Relaxed surfaces of Cs2TlBiSe3 (P-1)

Miller indices refer to the conventional cell with roughly a = 10.3 Å, b = 12.8 Å, c = 16.7 Å, alpha = 95.1°, beta = 92.1°, gamma = 89.7°. A slab's termination, or an adsorbate's site, needn't be the most stable one. Unless it was free, the lattice is the bulk crystal's, which may come from another functional.

A (02-1) slab (16 Bi, 32 Cs, 48 Se and 16 Tl atoms), relaxed in r2SCAN+rVV10 with the first 60 atoms held:
112
Lattice="10.1194 0 0 1.4051 34.8616 0 0 0 31.919" pbc="T T F"
Cs 9.475 29.41 12.741
Bi 3.784 6.664 12.755
Se 4.073 15.884 13.037
Bi 7.995 20.818 13.021
Cs 3.709 32.933 13.035
Tl 5.729 28.539 13.24
Se 6.999 18.38 13.58
Se 7.437 4.841 13.708
Cs 7.832 14.998 13.693
Cs 3.502 19.411 13.655
Se 1.444 7.435 13.767
Se 10.13 32.928 13.842
Cs 1.171 23.251 13.905
Se 3.404 3.741 14.333
Tl 1.496 15.238 14.431
Bi 2.635 28.818 14.524
Se 3.964 26.516 14.599
Cs 8.872 1.534 14.68
Tl 9.756 18.401 14.731
Cs 6.431 24.003 14.737
Cs 0.501 10.695 14.969
Se 9.83 26.307 15.217
Se 4.679 30.316 15.41
Cs 5.488 10.214 15.518
Bi 9.159 5.608 15.593
Se 3.231 13.037 15.614
Bi 4.634 15.307 15.594
Se 8.826 21.199 15.578
Se 8.317 8.083 15.935
Se 2.823 0.122 15.984
Tl 5.381 2.225 15.96
Tl 5.759 5.98 15.959
Bi 1.981 2.598 16.326
Se 3.718 21.869 16.341
Bi 7.911 27.761 16.325
Se 9.314 30.03 16.305
Cs 7.057 32.853 16.401
Se 7.866 12.751 16.509
Se 2.715 16.76 16.702
Cs 1.925 32.372 16.95
Cs 2.268 6.672 17.239
Cs 6.114 19.064 17.182
Tl 2.789 24.667 17.188
Se 8.581 16.551 17.32
Bi 9.91 14.249 17.395
Tl 11.049 27.829 17.488
Se 7.736 4.464 17.586
Cs 1.255 19.816 18.014
Se 2.415 10.139 18.077
Se 9.696 0.771 18.152
Se 3.703 3.365 18.211
Cs 4.713 28.069 18.226
Cs 9.043 23.657 18.264
Se 5.546 24.687 18.339
Tl 6.816 14.529 18.679
Cs 8.836 10.135 18.884
Bi 4.55 22.249 18.898
Se 8.472 27.184 18.882
Bi 7.356 1.542 19.164
Cs 3.07 13.657 19.178
Se 4.213 23.192 8.392
Se 9.801 10.842 9.566
Se 3.934 19.448 9.926
Tl 6.114 21.691 9.945
Bi 7.665 12.268 10.037
Cs 7.009 17.814 10.09
Bi 2.771 21.832 10.145
Se 8.854 14.686 10.239
Se 3.07 5.866 10.317
Cs 1.506 16.972 10.646
Tl 2.075 8.719 10.687
Cs 3.948 25.925 10.778
Se 7.395 32.344 11.138
Se 8.09 1.013 11.212
Bi 9.893 33.244 11.181
Cs 5.34 3.251 11.294
Tl 10.482 12.67 11.731
Se 10.273 20.056 11.927
Se 3.031 29.34 11.945
Cs 0.514 4.168 11.965
Cs 8.22 8.236 12.046
Cs 4.195 12.478 12.011
Se 4.708 9.106 12.123
Se 4.277 22.659 12.257
Se 7.708 11.734 12.678
Tl 7.489 34.499 13.062
Tl 5.056 8.568 18.857
Se 4.837 31.334 19.241
Se 8.268 20.408 19.662
Se 7.837 33.962 19.796
Cs 8.35 30.589 19.908
Cs 4.325 34.832 19.873
Cs 0.507 4.038 19.954
Se 9.514 13.728 19.974
Se 2.272 23.011 19.992
Tl 2.063 30.397 20.187
Cs 5.8 4.955 20.625
Se 3.05 7.193 20.707
Bi 2.652 9.823 20.738
Se 5.15 10.723 20.781
Cs 8.597 17.142 21.141
Tl 10.47 34.348 21.232
Cs 11.039 26.096 21.273
Se 8.069 2.339 21.602
Se 3.691 28.382 21.68
Bi 9.774 21.236 21.774
Cs 5.536 25.254 21.829
Bi 4.88 30.799 21.882
Tl 6.431 21.376 21.974
Se 8.611 23.619 21.993
Se 2.744 32.226 22.353
Se 8.332 19.875 23.527

A (02-1) slab (24 Bi, 48 Cs, 72 Se and 24 Tl atoms), relaxed in r2SCAN+rVV10 with the first 60 atoms held:
168
Lattice="10.1194 0 0 1.4051 34.8616 0 0 0 38.0624" pbc="T T F"
Se 8.317 8.083 15.935
Se 2.823 0.122 15.984
Tl 5.381 2.225 15.96
Tl 5.759 5.98 15.959
Bi 1.981 2.598 16.326
Se 3.718 21.869 16.341
Bi 7.911 27.761 16.325
Se 9.314 30.03 16.305
Cs 7.057 32.853 16.401
Se 7.866 12.751 16.509
Se 2.715 16.76 16.702
Cs 1.925 32.372 16.95
Cs 2.268 6.672 17.239
Cs 6.114 19.064 17.182
Tl 2.789 24.667 17.188
Se 8.581 16.551 17.32
Bi 9.91 14.249 17.395
Tl 11.049 27.829 17.488
Se 7.736 4.464 17.586
Cs 1.255 19.816 18.014
Se 2.415 10.139 18.077
Se 9.696 0.771 18.152
Se 3.703 3.365 18.211
Cs 4.713 28.069 18.226
Cs 9.043 23.657 18.264
Se 5.546 24.687 18.339
Tl 6.816 14.529 18.679
Cs 8.836 10.135 18.884
Bi 4.55 22.249 18.898
Se 8.472 27.184 18.882
Bi 7.356 1.542 19.164
Cs 3.07 13.657 19.178
Se 4.839 31.469 19.18
Tl 5.09 9.263 19.383
Se 7.765 33.966 19.723
Cs 2.863 0.135 19.798
Cs 8.598 30.584 19.837
Se 8.203 20.427 19.852
Se 2.21 23.021 19.91
Cs 0.532 3.975 20.049
Se 9.491 13.653 19.985
Se 4.17 19.327 20.477
Tl 2.263 30.824 20.575
Se 3.325 7.24 20.742
Bi 1.996 9.542 20.668
Cs 9.638 17.12 20.823
Cs 5.792 4.728 20.881
Tl 10.522 33.986 20.874
Cs 1.267 26.281 21.112
Se 9.191 7.031 21.36
Se 4.04 11.04 21.553
Se 8.188 1.923 21.721
Bi 9.925 21.194 21.737
Cs 6.254 25.8 21.661
Bi 5.4 30.892 21.737
Se 3.997 28.623 21.758
Se 3.589 15.708 22.127
Tl 6.147 17.811 22.103
Tl 6.525 21.566 22.103
Se 9.083 23.669 22.079
Se 4.239 23.271 8.399
Se 9.981 10.917 9.868
Se 3.94 19.527 9.88
Tl 6.157 21.737 9.915
Bi 7.781 12.342 10.062
Cs 6.993 17.887 10.16
Bi 2.814 21.915 10.162
Se 8.869 14.799 10.293
Se 3.441 5.792 10.524
Cs 1.503 17.083 10.549
Tl 2.011 8.504 10.637
Cs 4.077 25.968 10.807
Se 7.504 32.487 11.106
Bi 10.037 33.338 11.139
Se 8.276 1.09 11.24
Cs 5.386 3.078 11.373
Cs 0.521 4.129 11.738
Cs 4.084 12.542 11.81
Se 10.222 20.095 11.946
Se 2.938 29.342 11.924
Tl 10.387 12.874 12.013
Cs 7.914 8.315 12.071
Se 4.38 22.684 12.256
Se 4.334 9.212 12.419
Se 7.566 11.893 12.702
Cs 9.412 29.679 12.687
Cs 3.901 32.821 12.812
Se 4.024 15.948 12.935
Bi 3.691 6.654 13.023
Bi 7.978 20.934 13.085
Tl 7.688 34.547 13.119
Tl 5.673 28.771 13.191
Se 1.095 7.219 13.504
Se 7.42 4.886 13.64
Se 6.909 18.576 13.62
Cs 3.443 19.456 13.632
Cs 7.768 15.197 13.748
Se 10.33 33.007 13.79
Cs 1.323 23.311 13.925
Se 3.325 3.616 14.238
Tl 1.409 15.348 14.337
Bi 2.589 28.756 14.504
Se 4.034 26.531 14.562
Tl 9.75 18.479 14.692
Cs 8.942 1.625 14.781
Cs 0.608 10.502 14.858
Cs 6.357 23.954 14.931
Se 9.796 26.301 15.173
Se 4.577 30.375 15.401
Bi 9.163 5.627 15.53
Cs 5.499 10.338 15.548
Se 3.098 13.053 15.452
Bi 4.541 15.272 15.504
Se 8.916 21.27 15.606
Se 2.99 2.521 22.456
Cs 6.407 13.454 22.515
Bi 2.743 18.164 22.533
Bi 7.365 8.519 22.558
Se 8.808 10.738 22.611
Se 8.734 28.278 22.662
Se 3.515 32.353 22.889
Cs 6.954 34.699 23.131
Cs 1.178 13.289 23.205
Cs 2.964 22.167 23.281
Tl 2.156 5.312 23.371
Se 9.277 32.123 23.5
Bi 10.722 29.897 23.559
Tl 0.377 8.443 23.725
Se 8.581 20.176 23.824
Cs 0.463 0.48 24.137
Cs 4.138 8.595 24.314
Se 2.981 25.646 24.273
Cs 8.463 4.335 24.43
Se 4.997 5.216 24.442
Se 4.486 18.905 24.423
Se 0.691 16.573 24.558
Tl 5.624 24.106 24.943
Tl 7.638 29.882 24.872
Bi 3.928 2.857 24.977
Bi 8.215 17.138 25.039
Se 7.882 7.843 25.128
Cs 9.411 25.832 25.25
Se 4.34 11.898 25.36
Cs 3.899 28.974 25.376
Se 7.572 14.58 25.644
Se 7.526 1.108 25.806
Tl 1.519 10.918 26.049
Cs 3.992 15.477 25.992
Se 1.684 3.697 26.116
Se 10.373 29.311 26.139
Cs 7.822 11.25 26.252
Cs 1.266 19.662 26.325
Cs 6.52 20.714 26.689
Se 3.63 22.702 26.822
Bi 3.274 25.315 26.924
Se 5.807 26.166 26.956
Cs 9.234 32.685 27.255
Tl 9.895 15.287 27.425
Cs 0.284 6.709 27.514
Se 8.465 17.999 27.538
Se 3.037 8.993 27.769
Bi 9.092 1.876 27.901
Cs 4.913 5.904 27.903
Bi 4.125 11.449 28.001
Tl 5.749 2.055 28.148
Se 7.966 4.264 28.183
Se 1.925 12.875 28.195
Se 7.667 0.52 29.664

A (1-20) slab (16 Bi, 32 Cs, 48 Se and 16 Tl atoms), relaxed in r2SCAN+rVV10 with the first 44 atoms held:
112
Lattice="16.7704 0 0 2.0019 23.9864 0 0 0 27.2302" pbc="T T F"
Se 8.67 3.954 11.226
Se 17.043 4.073 11.5
Cs 7.45 22.479 11.578
Tl 5.952 10.794 11.684
Cs 11.01 6.69 11.847
Se 8.821 9.769 12.048
Se 1.455 15.499 12.016
Se 3.915 22.754 11.986
Se 5.29 14.725 12.086
Tl 4.128 19.66 12.118
Se 5.386 7.914 12.241
Bi 15.233 2.265 12.314
Se 13.182 3.957 12.328
Cs 16.982 22.483 12.469
Cs 2.322 9.455 12.861
Cs 8.544 13.416 13.028
Tl 11.91 19.435 12.974
Se 15.577 9.676 13.146
Se 12.261 14.395 13.108
Cs 12.099 10.678 13.364
Cs 2.622 2.011 13.601
Cs 15.688 13.422 13.629
Se 9.125 17.179 13.578
Se 11.186 22.24 13.653
Cs 6.211 4.755 13.866
Se 6.049 1.038 14.123
Se 2.733 5.757 14.085
Cs 9.766 2.017 14.202
Tl 8.402 19.985 14.256
Cs 15.988 5.978 14.37
Cs 3.33 16.936 14.761
Se 5.128 11.476 14.903
Bi 3.077 13.168 14.916
Se 12.924 7.519 14.989
Se 13.02 0.708 15.144
Tl 16.184 19.759 15.112
Se 9.489 5.664 15.183
Se 16.397 16.666 15.245
Se 2.086 23.921 15.214
Cs 7.3 8.743 15.383
Tl 12.358 4.639 15.547
Se 1.267 11.36 15.73
Cs 12.861 16.941 15.653
Se 9.64 11.479 16.004
Se 7.846 1.46 8.332
Cs 16.092 21.908 8.41
Se 3.362 14.533 8.625
Tl 6.89 4.24 8.71
Se 6.63 9.655 8.74
Cs 6.601 13.246 8.846
Cs 16.644 14.512 8.808
Cs 10.168 10.748 8.877
Cs 1.752 1.584 9.397
Se 5.524 20.038 9.566
Bi 3.459 21.649 9.568
Tl 14.73 4.402 9.678
Se 13.632 15.928 9.725
Cs 11.274 1.942 9.794
Se 17.101 8.426 9.772
Se 9.89 14.408 9.837
Se 14.886 1.158 9.857
Se 13.176 9.267 10.013
Tl 12.752 13.204 10.314
Se 18.408 19.861 10.321
Cs 3.078 6.037 10.362
Tl 15.686 10.948 10.354
Cs 7.666 17.384 10.423
Bi 7.464 7.964 10.561
Bi 3.598 16.259 10.626
Se 4.817 2.841 10.697
Se 10.087 19.976 10.758
Bi 7.252 1.72 10.892
Se 13.959 21.199 10.981
Bi 11.518 22.199 10.989
Tl 3.05 12.958 11.2
Bi 15.015 7.823 11.271
Bi 11.427 16.151 11.251
Cs 15.605 18.029 11.754
Cs 4.707 21.391 15.476
Tl 15.26 2.475 16.03
Bi 3.295 7.61 15.959
Bi 8.884 23.268 15.979
Bi 8.794 17.221 16.241
Se 6.353 18.221 16.25
Bi 11.058 13.713 16.339
Se 13.493 12.592 16.534
Se 10.225 19.444 16.472
Bi 16.714 23.16 16.604
Bi 10.846 7.469 16.669
Cs 12.646 22.036 16.808
Tl 5.558 2.229 16.916
Tl 2.624 4.485 16.876
Cs 15.232 9.396 16.869
Se 1.904 19.558 16.909
Se 5.134 6.165 17.217
Se 8.42 1.025 17.393
Cs 7.036 13.491 17.437
Se 3.424 14.275 17.374
Se 1.209 7.007 17.458
Se 6.68 23.492 17.506
Tl 3.58 11.031 17.552
Bi 16.853 17.77 17.663
Se 14.787 19.381 17.664
Cs 16.558 13.848 17.834
Cs 1.666 0.921 18.422
Cs 11.709 2.187 18.384
Cs 8.142 4.685 18.354
Se 11.68 5.778 18.49
Tl 11.42 11.192 18.52
Se 14.948 0.9 18.605
Cs 4.22 17.511 18.82
Se 10.464 13.973 18.898

A (1-22) slab (24 Bi, 48 Cs, 72 Se and 24 Tl atoms), relaxed in r2SCAN+rVV10 with the first 96 atoms held:
168
Lattice="20.2413 0 0 -6.6003 23.1472 0 0 0 33.0555" pbc="T T F"
Se 12.538 5.262 12.822
Cs 0.71 6.66 12.816
Cs 13.399 11.864 12.942
Se 15.519 14.84 12.903
Cs 1.951 14.925 12.936
Bi -2.51 16.333 12.889
Se -1.724 20.747 12.893
Cs 7.863 0.758 13.127
Tl 12.781 2.298 13.106
Bi 10.016 4.352 13.057
Se 2.952 11.344 13.232
Tl -2.321 13.02 13.323
Se 8.244 22.017 13.317
Se 6.742 4.388 13.732
Tl 4.867 6.698 13.768
Cs 6.089 18.525 13.813
Se -5.265 22.416 13.9
Cs 15.767 4.851 14.067
Se 10.545 9.954 14.068
Tl 10.84 17.744 14.159
Tl -4.118 19.555 14.271
Se 2.776 4.199 14.362
Cs -2.445 9.301 14.363
Se 11.986 14.884 14.529
Cs 0.633 18.775 14.617
Tl 8.455 7.455 14.661
Se 6.58 9.764 14.698
Tl 15.643 1.133 15.106
Se -1.523 15.282 15.113
Se 10.369 2.808 15.198
Tl 0.54 11.854 15.324
Cs 5.458 13.395 15.303
Bi 3.306 9.8 15.373
Cs 4.387 0.16 15.524
Cs -0.077 2.288 15.488
Se 8.446 16.552 15.537
Bi 9.231 20.967 15.541
Cs 4.77 22.375 15.494
Se 11.443 22.46 15.527
Cs 12.612 7.493 15.614
Se 0.783 8.89 15.608
Bi 5.003 3.88 15.737
Se -1.522 5.769 15.779
Se 3.483 16.587 15.799
Se 14.803 10.331 16.083
Cs 15.023 16.35 16.157
Bi 16.025 12.709 16.321
Se 1.186 21.971 16.299
Bi 10.618 15.596 16.735
Se 5.216 6.334 16.756
Cs 11.62 11.955 16.899
Se 11.84 17.974 16.973
Bi 7.999 1.278 17.319
Se 2.919 11.718 17.256
Se 7.924 22.536 17.276
Se 5.618 19.415 17.448
Cs 14.031 20.812 17.441
Cs 8.615 4.998 17.532
Se 15.2 5.845 17.529
Bi 17.412 7.338 17.514
Se -2.044 11.753 17.518
Cs 13.079 2.87 17.568
Cs 1.631 5.93 17.562
Tl 5.861 16.451 17.732
Bi 3.096 18.505 17.682
Cs 0.943 14.91 17.752
Se 2.633 2.349 17.857
Tl 17.6 4.025 17.949
Se 7.925 13.023 17.943
Cs 5.769 9.53 18.439
Se -0.178 18.541 18.358
Tl -2.053 20.85 18.394
Se 14.657 13.421 18.526
Se 10.226 0.959 18.694
Cs 8.847 19.004 18.693
Tl 10.52 8.75 18.785
Tl 15.803 10.561 18.896
Cs 17.476 0.307 18.989
Se -4.144 18.351 18.987
Se 11.667 5.889 19.155
Cs 0.313 9.781 19.242
Se 6.26 0.77 19.324
Tl 1.535 21.607 19.287
Se 18.399 6.288 19.738
Tl 8.723 15.285 19.732
Se 3.45 16.961 19.824
Tl 0.221 2.86 19.949
Cs 5.139 4.4 19.929
Bi 2.986 0.806 19.999
Cs 4.451 13.38 20.119
Cs 13.244 16.441 20.113
Se 8.126 7.558 20.163
Bi 8.912 11.972 20.167
Se 11.124 13.465 20.153
Cs 5.692 21.645 20.24
Se -6.136 23.043 20.233
Tl 6.013 14.221 8.322
Cs 2.777 16.245 8.371
Se 3.659 19.982 8.71
Se 14.838 7.715 8.847
Tl 17.837 3.551 9.439
Cs 12.978 4.442 9.379
Se 3.414 12.835 9.507
Cs -1.953 18.367 9.819
Se 18.883 0.69 9.994
Se 7.317 12.301 10.046
Tl 15.889 10.169 10.285
Tl 1.233 20.912 10.367
Cs 5.813 22.595 10.524
Cs 0.2 11.486 10.72
Se -1.855 8.539 10.771
Cs 4.999 9.41 10.797
Se 15.335 2.487 10.887
Bi 16.233 6.912 10.927
Cs 11.726 8.203 11.031
Se -1.17 14.797 11.129
Se 5.587 15.844 11.069
Se 1.242 17.895 11.081
Bi 3.749 18.817 11.054
Se 10.445 2.417 11.196
Bi 5.191 13.212 11.427
Se -5.04 19.274 11.438
Cs 1.541 2.237 11.498
Se 8.121 7.851 11.71
Bi -3.931 21.65 11.697
Bi 17.493 1.497 12.099
Cs 12.051 20.964 12.197
Se 18.789 3.852 12.378
Cs 8.993 14.595 12.443
Se 3.276 20.948 12.631
Se 14.903 8.433 12.708
Bi 8.31 10.312 12.724
Bi -1.908 17.993 20.331
Se 11.74 19.872 20.348
Se 3.126 7.357 20.424
Cs -2.591 13.71 20.612
Se 14.454 1.306 20.678
Cs 14.592 7.341 20.858
Bi 15.75 3.661 20.956
Se -1.72 20.454 21.345
Bi 10.332 6.655 21.358
Cs 11.461 2.92 21.558
Se 11.442 9.031 21.618
Bi 1.211 15.093 21.628
Se 2.557 2.741 21.859
Se 7.572 13.508 21.927
Bi 2.652 9.488 22.001
Se 5.159 10.41 21.975
Se 0.814 12.461 21.987
Cs -5.324 20.102 22.025
Bi 10.41 21.393 22.128
Se 17.908 2.671 22.169
Cs 6.202 16.819 22.336
Cs 1.403 18.895 22.259
Se 8.257 19.766 22.285
Cs 0.589 5.71 22.531
Tl 5.168 7.393 22.689
Tl 10.754 18.136 22.77
Se -0.916 16.004 23.01
Se 14.361 4.468 23.061
Cs 8.355 9.938 23.236
Se 2.988 15.47 23.548
Tl 15.406 1.607 23.617
Cs 0.024 0.716 23.676
Se 11.805 20.59 24.208
Se 2.743 8.323 24.345
Cs 3.625 12.06 24.685
Tl 0.389 14.084 24.733

A (10-1) slab (16 Bi, 32 Cs, 48 Se and 16 Tl atoms), relaxed in r2SCAN+rVV10 with the first 54 atoms held:
112
Lattice="12.8296 0 0 -1.308 19.1424 0 0 0 34.0325" pbc="T T F"
Se 3.002 4.635 12.758
Se 12.436 2.453 12.976
Bi 3.17 11.762 13.379
Cs 3.881 7.902 13.744
Tl 11.637 8.098 13.653
Se 7.126 5.978 13.771
Tl 5.52 14.202 14.003
Cs 2.241 17.295 14.05
Cs 11.722 13.656 14.103
Tl 6.161 17.825 14.095
Se 9.826 10.444 14.281
Cs 6.036 2.78 14.623
Se 5.517 11.198 14.623
Se 9.252 1.065 14.727
Se 0.821 9.914 14.878
Se 2.445 13.808 14.922
Tl 1.136 4.159 15.07
Se 2.693 1.609 15.279
Cs 9.994 4.548 15.353
Cs 11.178 18.701 15.351
Se 7.91 16.573 16.175
Cs 7.385 8.568 16.326
Bi 11.427 10.166 16.394
Cs 8.273 12.975 16.516
Se 4.666 18.905 16.462
Se 11.035 7.603 16.872
Bi 4.336 5.087 17.015
Bi 7.286 19.007 17.018
Se 0.587 16.491 17.161
Cs 3.349 11.119 17.516
Se 6.956 5.189 17.571
Bi 0.194 13.928 17.638
Cs 4.237 15.526 17.707
Se 3.712 7.521 17.857
Cs 2.936 0.403 18.679
Cs 0.444 5.393 18.681
Se 10.237 3.343 18.754
Tl 11.794 0.792 18.963
Se 9.177 10.286 19.11
Se 10.801 14.18 19.154
Se 3.678 3.886 19.305
Cs 6.894 2.172 19.409
Se 6.105 12.896 19.41
Se 1.796 13.649 19.751
Tl 5.461 6.268 19.937
Cs -0.1 10.438 19.929
Cs 9.381 6.798 19.983
Tl 6.102 9.892 20.03
Cs 7.741 16.192 20.289
Se 4.496 18.115 20.262
Tl -0.015 15.996 20.379
Bi 8.452 12.332 20.653
Se 0.494 2.498 21.056
Se 9.928 0.317 21.274
Bi 4.315 0.22 8.152
Se 0.641 11.572 8.421
Se 6.832 0.615 8.783
Bi -0.155 9.125 8.832
Cs 4.009 10.519 9.079
Cs 3.521 5.886 9.158
Se 3.248 2.408 9.266
Cs 0.473 0.129 9.885
Tl 10.298 15.057 10.062
Se 8.855 17.686 10.052
Cs 5.703 16.27 10.164
Cs 1.278 14.512 10.262
Se 2.444 17.829 10.281
Se 9.212 5.308 10.493
Se 6.042 7.887 10.554
Se 10.743 9.529 10.612
Se 1.651 8.529 10.78
Cs -0.199 5.464 11.024
Tl 5.282 1.234 11.179
Cs 9.2 1.853 11.222
Tl 6.31 4.813 11.195
Se 4.386 13.198 11.397
Tl 0.172 11.039 11.633
Cs 7.589 11.218 11.61
Bi 8.377 7.407 11.847
Se -0.906 16.655 12.308
Se 8.482 14.515 12.406
Bi 9.266 17.052 12.608
Bi 2.253 2.084 12.662
Bi 10.677 2.867 21.371
Bi 2.356 7.042 21.425
Se 3.14 9.579 21.626
Se -0.301 7.439 21.724
Bi 3.245 16.687 22.185
Cs 4.033 12.876 22.422
Tl 11.45 13.055 22.399
Se 7.236 10.895 22.635
Tl 6.619 0.138 22.837
Cs 3.73 3.098 22.811
Tl 7.648 3.718 22.854
Cs -1.008 18.63 23.009
Se 9.971 15.565 23.252
Se 0.879 14.565 23.42
Se 5.58 16.207 23.478
Se 2.41 18.786 23.54
Se 9.178 6.265 23.752
Cs 10.344 9.582 23.77
Cs 5.919 7.823 23.868
Se 2.766 6.408 23.981
Tl 1.324 9.037 23.97
Cs 12.457 4.823 24.147
Se 9.682 2.543 24.767
Cs 8.101 18.208 24.874
Cs 7.613 13.575 24.953
Se 6.098 4.336 25.249
Bi 11.776 14.969 25.201
Se 10.981 12.521 25.611
Bi 8.614 4.731 25.88

A (-111) slab (16 Bi, 32 Cs, 48 Se and 16 Tl atoms), relaxed in r2SCAN+rVV10 with the first 66 atoms held:
112
Lattice="16.4187 0 0 4.7427 18.5916 0 0 0 33.1117" pbc="T T F"
Se 11.789 7.055 12.119
Se 6.805 11.509 12.654
Se 6.098 16.898 12.849
Cs 4.126 13.866 12.871
Bi 14.102 6.065 13.001
Bi 17.163 9.046 13.011
Cs 10.72 1.245 13.141
Se 13.491 16.805 13.162
Se 8.042 3.603 13.357
Se 13.276 3.665 13.713
Tl 11.029 15.107 13.713
Se 3.057 8.057 13.893
Cs 15.346 0.704 14.063
Tl 9.382 11.841 14.128
Se 13.147 13.153 14.523
Cs 12.53 9.581 14.742
Cs 6.677 0.734 14.791
Se 3.845 3.58 14.848
Se 8.806 8.895 14.759
Bi 6.46 10.239 15.002
Cs 6.052 6.319 15.057
Cs 17.11 5.487 15.212
Cs 10.4 5.649 15.242
Bi 2.442 1.364 15.287
Tl 19.094 10.697 15.329
Tl 17.687 15.276 15.29
Se 16.303 9.681 15.492
Bi 13.842 15.526 15.478
Cs 7.758 15.671 15.865
Se 17.118 18.156 15.881
Se 20.531 16.199 16.121
Se 13.825 6.418 16.502
Se 11.449 16.216 16.469
Se 9.713 2.376 16.643
Se 7.336 12.174 16.61
Se 0.63 2.393 16.991
Se 4.044 0.435 17.231
Cs 13.403 2.921 17.247
Bi 7.319 3.066 17.634
Se 4.859 8.911 17.619
Tl 3.475 3.316 17.822
Tl 2.067 7.894 17.783
Bi 18.719 17.227 17.824
Cs 10.761 12.943 17.87
Cs 4.052 13.105 17.9
Bi 14.702 8.352 18.109
Cs 15.109 12.273 18.054
Se 17.317 15.011 18.264
Cs 14.484 17.857 18.321
Cs 8.631 9.011 18.369
Se 12.355 9.697 18.352
Se 8.015 5.438 18.588
Tl 11.78 6.751 18.984
Cs 5.815 17.888 19.049
Se 18.105 10.535 19.219
Tl 10.132 3.485 19.398
Se 7.885 14.927 19.399
Se 13.12 14.989 19.754
Se 7.67 1.786 19.949
Cs 10.442 17.346 19.971
Bi 3.999 9.545 20.101
Bi 7.059 12.526 20.111
Cs 17.035 4.725 20.241
Se 15.064 1.694 20.262
Se 14.357 7.083 20.457
Se 9.372 11.537 20.993
Tl 11.621 11.927 7.92
Se 11.019 14.661 8.723
Se 14.29 12.498 9.294
Se 7.94 2.738 9.574
Se 8.191 17.786 9.591
Cs 11.748 17.945 9.845
Cs 13.688 9.059 9.881
Se 15.192 5.645 10.614
Bi 5.839 18.365 10.616
Tl 12.458 4.348 10.685
Bi 12.35 13.574 10.758
Cs 8.204 14.309 10.777
Cs 4.533 9.34 10.937
Bi 8.436 4.83 11.038
Se 6.03 6.109 11.126
Se 10.841 11.401 11.076
Cs 8.778 8.703 11.236
Cs 2.483 5.226 11.31
Tl 5.643 3.035 11.592
Se 1.763 1.953 11.979
Cs 15.792 13.877 12.14
Se 18.214 11.324 12.208
Tl 8.661 18.501 12.389
Tl 12.5 0.091 20.722
Se 2.947 7.267 20.904
Cs 5.369 4.715 20.971
Se 19.399 16.638 21.132
Tl 15.518 15.557 21.52
Cs 18.678 13.366 21.802
Cs 12.384 9.889 21.876
Se 10.32 7.191 22.036
Se 15.131 12.483 21.985
Bi 12.725 13.762 22.074
Cs 16.629 9.251 22.175
Cs 12.958 4.283 22.335
Bi 8.812 5.018 22.353
Tl 8.703 14.243 22.427
Bi 15.323 0.227 22.496
Se 5.969 12.947 22.497
Cs 7.473 9.532 23.231
Cs 9.413 0.647 23.266
Se 12.97 0.806 23.521
Se 13.222 15.853 23.538
Se 6.872 6.094 23.818
Se 10.143 3.931 24.388
Tl 9.541 6.664 25.191
